Relaxed crystal structures

LaCu11Al (C2/m), relaxed in r2SCAN:
{"group": "C2/m", "cell": {"a": 4.828, "b": 11.835, "c": 6.636, "beta": 110.93}, "sites": [["La", "2a", 0, 0, 0], ["Cu", "2c", 0, 0, 0.5], ["Cu", "4e", 0.25, 0.25, 0], ["Cu", "8j", 0.1146, 0.383, 0.2324], ["Cu", "8j", 0.1715, 0.1799, 0.3549], ["Al", "2d", 0, 0.5, 0.5]]}

Cu15Al4Sn (P4/mmm), relaxed in r2SCAN:
{"group": "P4/mmm", "cell": {"a": 3.715, "c": 18.053}, "sites": [["Cu", "1a", 0, 0, 0], ["Cu", "2e", 0, 0.5, 0.5], ["Cu", "2g", 0, 0, 0.207], ["Cu", "2g", 0, 0, 0.4025], ["Cu", "4i", 0, 0.5, 0.1092], ["Cu", "4i", 0, 0.5, 0.3052], ["Al", "2h", 0.5, 0.5, 0.2075], ["Al", "2h", 0.5, 0.5, 0.4028], ["Sn", "1c", 0.5, 0.5, 0]]}

Cu15Al4Ge (P4/mmm), relaxed in r2SCAN:
{"group": "P4/mmm", "cell": {"a": 3.65, "c": 18.2}, "sites": [["Cu", "1a", 0, 0, 0], ["Cu", "2e", 0, 0.5, 0.5], ["Cu", "2g", 0, 0, 0.2003], ["Cu", "2g", 0, 0, 0.4002], ["Cu", "4i", 0, 0.5, 0.1009], ["Cu", "4i", 0, 0.5, 0.3006], ["Al", "2h", 0.5, 0.5, 0.2012], ["Al", "2h", 0.5, 0.5, 0.4005], ["Ge", "1c", 0.5, 0.5, 0]]}

TiCu3Al2 (P63/mmc), relaxed in r2SCAN:
{"group": "P6_3/mmc", "cell": {"a": 4.104, "c": 11.097}, "sites": [["Ti", "2b", 0, 0, 0.25], ["Cu", "2a", 0, 0, 0], ["Cu", "4f", "1/3", "2/3", 0.1387], ["Al", "4f", "1/3", "2/3", 0.5934]]}

TiCu3Al2 (P-3m1), relaxed in r2SCAN:
{"group": "P-3m1", "cell": {"a": 4.135, "c": 5.431}, "sites": [["Ti", "1a", 0, 0, 0], ["Cu", "1b", 0, 0, 0.5], ["Cu", "2d", "1/3", "2/3", 0.2169], ["Al", "2d", "1/3", "2/3", 0.6976]]}

La3Cu9Al2 (Immm), relaxed in r2SCAN:
{"group": "Immm", "cell": {"a": 4.202, "b": 8.69, "c": 13.468}, "sites": [["La", "2a", 0, 0, 0], ["La", "4i", 0, 0, 0.2845], ["Cu", "2d", 0.5, 0, 0.5], ["Cu", "8l", 0, 0.2905, 0.1217], ["Cu", "8l", 0, 0.3511, 0.3467], ["Al", "4h", 0, 0.1733, 0.5]]}

Cu15Al4Sn (P4/m), relaxed in r2SCAN:
{"group": "P4/m", "cell": {"a": 8.231, "c": 3.677}, "sites": [["Sn", "1a", 0, 0, 0], ["Al", "4j", 0.4026, 0.2023, 0], ["Cu", "1c", 0.5, 0.5, 0], ["Cu", "4j", 0.1028, 0.3077, 0], ["Cu", "2f", 0, 0.5, 0.5], ["Cu", "4k", 0.2113, 0.1055, 0.5], ["Cu", "4k", 0.5996, 0.3023, 0.5]]}

CuAl (C2/m), relaxed in PBEsol:
{"group": "C2/m", "cell": {"a": 11.944, "b": 4.061, "c": 6.836, "beta": 124.84}, "sites": [["Cu", "2a", 0, 0, 0], ["Cu", "4i", 0.1096, 0, 0.4464], ["Cu", "4i", 0.2581, 0, 0.2768], ["Al", "2d", 0, 0.5, 0.5], ["Al", "4i", 0.1555, 0, 0.8508], ["Al", "4i", 0.3779, 0, 0.7613]]}
